Relaxed structures: P4mm PbTiO3(100) on P42/nmc ZrO2(001)

4 cells of PbTiO3(100) on 5 of ZrO2(001), with [001] along [120]; the film is strained by +3.2% and −2.7% in the plane and −0.3% along its normal. The learned potential PET-MAD placed the film on the substrate, for up to three pairs of terminations. DFT then relaxed up to 6 Å on each side of the interface, with the rest of the substrate held and the rest of the film rigid, and the same atoms of each slab alone.

The strained slab of P4mm PbTiO3(100) alone (60 O, 20 Pb and 20 Ti atoms), relaxed in r2SCAN+rVV10:
100
Lattice="3.5958 7.1917 0 -7.1917 3.5958 0 0 0 30.72" pbc="T T F"
O -2.029 1.286 6.623
O -5.627 3.084 6.623
O 0.708 2.203 6.654
O -2.889 4.002 6.654
O -0.193 4.968 6.747
O -3.788 6.766 6.749
Ti -1.367 2.949 6.811
Ti -4.962 4.747 6.811
O 2.489 5.787 6.76
O -1.109 7.585 6.757
Ti 0.475 6.717 6.859
Ti -3.119 8.513 6.86
Pb 1.354 3.913 8.249
Pb -2.242 5.71 8.252
O -1.144 3.034 8.606
O -4.739 4.831 8.607
Pb -0.518 0.331 8.719
Pb -4.113 2.13 8.727
O 0.708 6.773 8.67
O -2.885 8.57 8.671
O -1.998 1.31 10.603
O 0.666 2.174 10.601
O -5.593 3.108 10.603
Ti -1.369 3.065 10.616
O -2.929 3.971 10.6
Ti -4.966 4.864 10.616
O -0.246 4.895 10.618
O 2.477 5.823 10.597
Ti 0.406 6.59 10.629
O -3.841 6.692 10.618
O -1.119 7.621 10.598
Ti -3.19 8.389 10.63
Pb -0.599 0.326 12.532
Pb -4.195 2.124 12.532
O -1.084 3.107 12.53
Pb 1.199 3.922 12.532
O -4.68 4.904 12.53
Pb -2.397 5.72 12.532
O 0.714 6.702 12.53
O -2.882 8.5 12.53
O -1.999 1.279 14.472
O 0.679 2.209 14.472
O -5.595 3.077 14.472
Ti -1.371 3.05 14.473
O -2.917 4.007 14.472
Ti -4.967 4.848 14.473
O -0.201 4.875 14.472
O 2.477 5.805 14.472
Ti 0.426 6.646 14.473
O -3.797 6.673 14.472
O -1.119 7.603 14.472
Ti -3.169 8.444 14.473
Pb -0.599 0.326 16.417
Pb -4.195 2.124 16.417
O -1.084 3.107 16.415
Pb 1.199 3.922 16.417
O -4.68 4.904 16.415
Pb -2.397 5.72 16.417
O 0.714 6.702 16.415
O -2.882 8.5 16.415
O -1.999 1.279 18.357
O 0.679 2.209 18.356
O -5.595 3.077 18.357
Ti -1.371 3.05 18.357
O -2.917 4.007 18.356
Ti -4.967 4.848 18.357
O -0.201 4.875 18.357
O 2.477 5.805 18.356
Ti 0.426 6.646 18.357
O -3.797 6.673 18.357
O -1.119 7.603 18.356
Ti -3.169 8.444 18.357
Pb -0.63 0.334 20.248
Pb -4.226 2.132 20.248
Pb 1.168 3.93 20.248
Pb -2.428 5.728 20.248
O -1.066 3.103 20.281
O -4.662 4.901 20.281
O 0.732 6.699 20.281
O -2.864 8.497 20.281
O -1.974 1.265 22.258
O 0.692 2.26 22.26
Ti -1.374 3.047 22.287
O -5.57 3.063 22.258
O -2.904 4.058 22.26
Ti -4.97 4.845 22.287
O -0.176 4.861 22.258
O 2.49 5.856 22.26
Ti 0.424 6.643 22.287
O -3.772 6.659 22.258
O -1.106 7.654 22.26
Ti -3.172 8.441 22.287
O -1.068 3.099 24.12
Pb 1.038 3.889 24.063
O -4.664 4.897 24.12
Pb -2.557 5.687 24.063
O 0.73 6.695 24.12
Pb 2.836 7.485 24.063
O -2.866 8.493 24.12
Pb -0.759 9.283 24.063

The interface (130 O, 20 Pb, 20 Ti and 35 Zr atoms), relaxed in r2SCAN+rVV10:
205
Lattice="3.5958 7.1917 0 -7.1917 3.5958 0 0 0 51.2" pbc="T T F"
O -5.412 3.603 6.752
O -1.817 3.603 6.752
O 1.779 3.603 6.752
O -1.817 7.199 6.752
O 1.779 7.199 6.752
Zr -1.815 1.804 7.699
Zr -5.41 5.4 7.699
Zr -1.815 5.4 7.699
Zr 1.781 5.4 7.699
Zr -1.815 8.995 7.699
O -3.612 1.808 8.636
O -0.016 1.808 8.636
O -3.612 5.404 8.636
O -0.016 5.404 8.636
O -3.612 9 8.636
O -5.41 3.605 9.368
O -1.815 3.605 9.368
O 1.781 3.605 9.368
O -1.815 7.201 9.368
O 1.781 7.201 9.368
Zr -3.615 3.597 10.339
Zr -0.019 3.597 10.339
Zr -3.615 7.193 10.339
Zr -0.019 7.193 10.339
Zr 3.577 7.193 10.339
O -0.006 1.799 11.344
O -3.602 5.395 11.344
O -0.006 5.395 11.344
O -3.602 8.991 11.344
O -0.006 8.991 11.344
O -5.395 3.596 11.949
O -1.799 3.596 11.949
O 1.796 3.596 11.949
O -1.8 7.192 11.949
O 1.796 7.192 11.949
Zr -1.798 1.798 12.958
Zr -5.394 5.394 12.958
Zr -1.798 5.394 12.958
Zr 1.798 5.394 12.958
Zr -1.798 8.99 12.958
O -3.596 1.798 13.999
O 0 1.798 13.999
O -3.596 5.394 13.999
O 0 5.394 13.999
O -3.596 8.99 13.999
O -5.394 3.596 14.518
O -1.798 3.596 14.518
O 1.798 3.596 14.518
O -1.798 7.192 14.518
O 1.798 7.192 14.518
Zr 0 0 15.559
Zr -3.596 3.596 15.559
Zr 0 3.596 15.559
Zr -3.596 7.192 15.559
Zr 0 7.192 15.559
O -3.596 1.798 16.6
O 0 1.798 16.6
O -3.596 5.394 16.6
O 0 5.394 16.6
O -3.596 8.99 16.6
O -5.394 3.596 17.118
O -1.798 3.596 17.118
O 1.798 3.596 17.118
O -1.798 7.192 17.118
O 1.798 7.192 17.118
Zr -1.798 1.798 18.159
Zr -5.394 5.394 18.159
Zr -1.798 5.394 18.159
Zr 1.798 5.394 18.159
Zr -1.798 8.99 18.159
O -3.597 1.8 19.177
O 0 1.806 19.173
O -3.596 5.403 19.172
O -0.001 5.403 19.173
O -3.596 8.993 19.175
O -5.399 3.601 19.777
O -1.806 3.602 19.768
O 1.789 3.605 19.772
O -1.807 7.201 19.78
O 1.792 7.2 19.771
Zr 0.001 0.01 20.779
Zr -3.593 3.598 20.776
Zr -0.003 3.593 20.777
Zr -3.6 7.198 20.777
Zr 0.002 7.208 20.774
O -0.052 1.801 21.746
O -3.678 5.395 21.745
O -0.073 5.403 21.75
O -3.669 8.998 21.756
O -0.046 8.999 21.757
O -5.504 3.593 22.507
O -1.873 3.594 22.477
O 1.703 3.593 22.482
O -1.9 7.208 22.504
O 1.699 7.212 22.48
Zr -1.941 1.806 23.428
Zr -5.472 5.396 23.424
Zr -1.875 5.394 23.414
Zr 1.669 5.404 23.398
Zr -1.97 8.996 23.46
O -0.113 1.792 24.346
O -3.665 5.343 24.333
O -0.091 5.412 24.361
O -3.758 8.959 24.36
O -0.141 9.055 24.367
Pb -3.717 2.851 27.023
O -0.601 3.817 27.049
Pb -2.223 6.753 27.046
O 1.164 7.968 27.003
O -2.298 9.308 27.003
Pb -0.203 1.395 27.1
Pb 1.498 4.725 27.095
O -4.409 6.147 27.052
O -2.557 4.956 28.787
O 0.137 5.905 28.765
O 2.858 6.696 28.818
Ti -2.706 9.445 28.839
Ti -0.963 4.025 28.893
O -5.277 4.104 28.888
Ti -4.547 5.794 28.894
O -3.223 7.618 28.924
Ti 0.894 7.605 28.854
O -1.482 2.236 29.028
O 1.155 3.338 28.997
O -0.595 8.705 28.952
Pb -0.173 1.308 30.905
Pb -3.77 3.092 30.885
O -0.657 4.15 30.862
Pb 1.633 4.914 30.898
O -4.218 5.89 30.864
Pb -1.966 6.735 30.889
O 1.165 7.635 30.854
O -2.44 9.478 30.855
O -1.561 2.263 32.787
O 1.117 3.193 32.787
Ti -0.934 4.035 32.787
O -5.157 4.061 32.787
O -2.479 4.991 32.787
Ti -4.529 5.832 32.787
O 0.236 5.859 32.787
O 2.915 6.789 32.787
Ti 0.864 7.63 32.787
O -3.359 7.657 32.787
O -0.681 8.587 32.787
Ti -2.732 9.428 32.787
Pb -0.161 1.311 34.731
Pb -3.757 3.108 34.731
O -0.646 4.091 34.73
Pb 1.637 4.906 34.731
O -4.242 5.888 34.73
Pb -1.959 6.704 34.731
O 1.151 7.686 34.73
O -2.444 9.484 34.73
O -1.561 2.263 36.671
O 1.117 3.193 36.671
Ti -0.934 4.035 36.672
O -5.157 4.061 36.671
O -2.479 4.991 36.671
Ti -4.529 5.832 36.672
O 0.236 5.859 36.671
O 2.915 6.789 36.671
Ti 0.864 7.63 36.672
O -3.359 7.657 36.671
O -0.681 8.587 36.671
Ti -2.732 9.428 36.672
Pb -0.161 1.311 38.616
Pb -3.757 3.108 38.616
O -0.646 4.091 38.614
Pb 1.637 4.906 38.616
O -4.242 5.888 38.614
Pb -1.959 6.704 38.616
O 1.151 7.686 38.614
O -2.444 9.484 38.614
O -1.577 2.286 40.533
O 1.114 3.188 40.54
Ti -0.948 4.013 40.516
O -5.172 4.084 40.533
O -2.482 4.986 40.54
Ti -4.544 5.811 40.516
O 0.221 5.882 40.533
O 2.912 6.784 40.54
Ti 0.85 7.608 40.516
O -3.374 7.68 40.533
O -0.684 8.582 40.54
Ti -2.746 9.406 40.516
O -0.672 4.091 42.495
O -4.268 5.889 42.495
O 1.126 7.686 42.495
O -2.47 9.484 42.495
Pb -0.095 1.309 42.647
Pb -3.691 3.107 42.647
Pb 1.703 4.905 42.647
Pb -1.893 6.703 42.647
Ti -0.926 4.018 44.297
Ti -4.521 5.816 44.297
Ti 0.872 7.614 44.297
Ti -2.724 9.412 44.297
O -1.583 2.307 44.425
O 1.124 3.178 44.43
O -5.178 4.105 44.425
O -2.472 4.976 44.43
O 0.215 5.903 44.425
O 2.922 6.774 44.43
O -3.381 7.701 44.425
O -0.674 8.572 44.43

The strained slab of P4mm PbTiO3(100) alone (60 O, 20 Pb and 20 Ti atoms), relaxed in r2SCAN+rVV10:
100
Lattice="3.5958 7.1917 0 -7.1917 3.5958 0 0 0 30.72" pbc="T T F"
Pb -0.312 1.371 6.687
Pb -3.807 2.869 6.687
O -0.545 3.84 6.664
Pb 1.586 4.667 6.687
O -4.309 6.146 6.662
Pb -2.11 6.765 6.687
O 1.084 7.945 6.662
O -2.343 9.234 6.664
O -5.279 4.102 8.438
O -2.548 4.883 8.425
O 0.115 5.899 8.437
O 2.846 6.681 8.425
Ti -0.924 4.024 8.495
Ti -4.507 5.784 8.496
Ti 0.887 7.581 8.496
Ti -2.721 9.418 8.495
O -1.395 2.195 8.602
O 1.215 3.348 8.6
O -3.193 7.588 8.602
O -0.583 8.742 8.599
Pb -0.156 1.311 10.531
Pb -3.748 3.088 10.526
O -0.634 4.101 10.488
Pb 1.645 4.886 10.526
O -4.212 5.853 10.488
Pb -1.954 6.705 10.531
O 1.183 7.65 10.488
O -2.432 9.495 10.488
O -1.548 2.251 12.417
O 1.13 3.181 12.417
O -5.144 4.049 12.417
Ti -0.92 4.022 12.418
O -2.466 4.979 12.417
Ti -4.516 5.82 12.418
O 0.25 5.847 12.417
O 2.928 6.776 12.417
O -3.346 7.644 12.417
Ti 0.878 7.618 12.418
O -0.668 8.574 12.417
Ti -2.718 9.416 12.418
Pb -0.148 1.298 14.362
Pb -3.744 3.096 14.362
O -0.633 4.078 14.36
Pb 1.65 4.894 14.362
O -4.229 5.876 14.36
Pb -1.946 6.692 14.362
O 1.165 7.674 14.36
O -2.431 9.472 14.36
O -1.548 2.251 16.302
O 1.13 3.181 16.302
O -5.144 4.049 16.302
Ti -0.92 4.022 16.302
O -2.466 4.979 16.302
Ti -4.516 5.82 16.302
O 0.25 5.847 16.302
O 2.928 6.776 16.302
O -3.346 7.644 16.302
Ti 0.878 7.618 16.302
O -0.668 8.574 16.302
Ti -2.718 9.416 16.302
Pb -0.148 1.298 18.246
Pb -3.744 3.096 18.246
O -0.633 4.078 18.244
Pb 1.65 4.894 18.246
O -4.229 5.876 18.244
Pb -1.946 6.692 18.246
O 1.165 7.674 18.244
O -2.431 9.472 18.244
Ti -0.935 4 20.146
Ti -4.53 5.798 20.146
Ti 0.863 7.596 20.146
Ti -2.733 9.394 20.146
O -1.563 2.273 20.164
O 1.127 3.176 20.17
O -5.159 4.071 20.164
O -2.469 4.974 20.17
O 0.235 5.869 20.164
O 2.925 6.772 20.17
O -3.361 7.667 20.164
O -0.671 8.569 20.17
O -0.659 4.078 22.125
O -4.255 5.876 22.125
O 1.139 7.674 22.125
O -2.457 9.472 22.125
Pb -0.082 1.297 22.278
Pb -3.677 3.095 22.278
Pb 1.716 4.893 22.278
Pb -1.88 6.691 22.278
Ti -0.912 4.005 23.928
Ti -4.508 5.803 23.928
Ti 0.886 7.601 23.928
Ti -2.71 9.399 23.928
O -1.569 2.295 24.056
O 1.137 3.166 24.06
O -5.165 4.093 24.056
O -2.458 4.963 24.06
O 0.229 5.89 24.056
O 2.935 6.761 24.06
O -3.367 7.688 24.056
O -0.66 8.559 24.06
